Relaxed crystal structures

MgNi3B (Pm-3m), relaxed in PBEsol:
{"group": "Pm-3m", "cell": {"a": 3.819}, "sites": [["Mg", "1a", 0, 0, 0], ["Ni", "3c", 0, 0.5, 0.5], ["B", "1b", 0.5, 0.5, 0.5]]}

Sr3MgO (Pm-3m), relaxed in r2SCAN:
{"group": "Pm-3m", "cell": {"a": 5.305}, "sites": [["Sr", "3c", 0, 0.5, 0.5], ["Mg", "1a", 0, 0, 0], ["O", "1b", 0.5, 0.5, 0.5]]}
